Relaxed surfaces of Rh2Sb4CdCu2Mg3 (Pm)

Miller indices refer to the conventional cell with roughly a = 17.5 Å, b = 4.4 Å, c = 6.2 Å, beta = 90.0°. A slab's termination, or an adsorbate's site, needn't be the most stable one. Unless it was free, the lattice is the bulk crystal's, which may come from another functional.

A (100) slab (2 Cd, 4 Cu, 6 Mg, 4 Rh and 8 Sb atoms), relaxed in RPBE with the first 12 atoms held:
24
Lattice="4.4792 0 0 0 6.3488 0 0 0 30.0854" pbc="T T F"
Mg 0 1.582 11.721
Cu 2.24 3.191 11.719
Sb 0 4.796 11.706
Rh 0 0.012 13.936
Sb 2.24 1.578 13.93
Mg 2.24 4.805 13.937
Mg 0 1.59 16.151
Cu 2.24 3.187 16.155
Sb 0 4.784 16.158
Rh 0 0.018 18.376
Sb 2.24 1.577 18.384
Mg 2.24 4.803 18.367
Sb 0 4.88 7.153
Cd 0 1.816 7.319
Cu 2.24 3.451 7.255
Sb 2.24 1.558 9.53
Mg 2.24 4.802 9.497
Rh 0 6.342 9.453
Mg 0 1.599 20.611
Cu 2.24 3.193 20.622
Sb 0 4.814 20.605
Rh 0 0.058 22.735
Sb 2.24 1.512 22.846
Cd 2.24 4.642 23.075

A (100) slab with H added as an adsorbate (4 Cd, 8 Cu, 1 H, 12 Mg, 8 Rh and 16 Sb atoms), relaxed in RPBE with the first 36 atoms held:
49
Lattice="4.4792 6.3488 0 -4.4792 6.3488 0 0 0 30.0854" pbc="T T F"
Sb 0 4.88 5.903
Sb 0 11.229 5.903
Cu -2.24 3.451 6.005
Cu 2.24 3.451 6.005
Cd 0 1.816 6.069
Cd 0 8.164 6.069
Mg -2.24 4.802 8.247
Mg 2.24 4.802 8.247
Rh 0 6.342 8.203
Rh 0 12.69 8.203
Sb -2.24 7.906 8.28
Sb 2.24 7.906 8.28
Mg 0 1.582 10.471
Cu -2.24 3.191 10.469
Cu 2.24 3.191 10.469
Sb 0 4.796 10.456
Mg 0 7.931 10.471
Sb 0 11.144 10.456
Rh 0 0.012 12.686
Mg -2.24 4.805 12.687
Mg 2.24 4.805 12.687
Rh 0 6.361 12.686
Sb -2.24 7.927 12.68
Sb 2.24 7.927 12.68
Mg 0 1.59 14.901
Cu -2.24 3.187 14.905
Cu 2.24 3.187 14.905
Sb 0 4.784 14.908
Mg 0 7.939 14.901
Sb 0 11.133 14.908
Rh 0 0.018 17.126
Mg -2.24 4.803 17.117
Mg 2.24 4.803 17.117
Rh 0 6.367 17.126
Sb -2.24 7.926 17.134
Sb 2.24 7.926 17.134
Mg 0 7.965 19.335
Mg 0 1.586 19.376
Cu -2.224 3.199 19.366
Cu 2.224 3.199 19.367
Sb 0 4.815 19.359
Sb 0 11.132 19.357
Rh 0 6.415 21.473
Rh 0 0.153 21.603
Sb -2.208 7.906 21.611
Sb 2.207 7.907 21.611
Cd -2.284 4.67 21.834
Cd 2.283 4.669 21.835
H 0 0.903 23.005

A (100) slab with H added as an adsorbate (4 Cd, 8 Cu, 1 H, 12 Mg, 8 Rh and 16 Sb atoms), relaxed in RPBE with the first 36 atoms held:
49
Lattice="4.4792 6.3488 0 -4.4792 6.3488 0 0 0 30.0854" pbc="T T F"
Sb 0 4.88 5.903
Sb 0 11.229 5.903
Cu -2.24 3.451 6.005
Cu 2.24 3.451 6.005
Cd 0 1.816 6.069
Cd 0 8.164 6.069
Mg -2.24 4.802 8.247
Mg 2.24 4.802 8.247
Rh 0 6.342 8.203
Rh 0 12.69 8.203
Sb -2.24 7.906 8.28
Sb 2.24 7.906 8.28
Mg 0 1.582 10.471
Cu -2.24 3.191 10.469
Cu 2.24 3.191 10.469
Sb 0 4.796 10.456
Mg 0 7.931 10.471
Sb 0 11.144 10.456
Rh 0 0.012 12.686
Mg -2.24 4.805 12.687
Mg 2.24 4.805 12.687
Rh 0 6.361 12.686
Sb -2.24 7.927 12.68
Sb 2.24 7.927 12.68
Mg 0 1.59 14.901
Cu -2.24 3.187 14.905
Cu 2.24 3.187 14.905
Sb 0 4.784 14.908
Mg 0 7.939 14.901
Sb 0 11.133 14.908
Rh 0 0.018 17.126
Mg -2.24 4.803 17.117
Mg 2.24 4.803 17.117
Rh 0 6.367 17.126
Sb -2.24 7.926 17.134
Sb 2.24 7.926 17.134
Cu 2.231 3.2 19.347
Sb 0.009 11.136 19.319
Mg -0.001 1.565 19.379
Cu -2.225 3.176 19.392
Sb 0.003 4.806 19.35
Mg -0.009 7.955 19.362
Rh -0.035 6.389 21.462
Sb 2.25 7.794 21.585
Sb -2.281 7.888 21.565
Rh 0.048 12.594 21.572
Cd -2.201 4.569 21.894
Cd 2.158 4.607 21.854
H -0.302 11.191 22.397
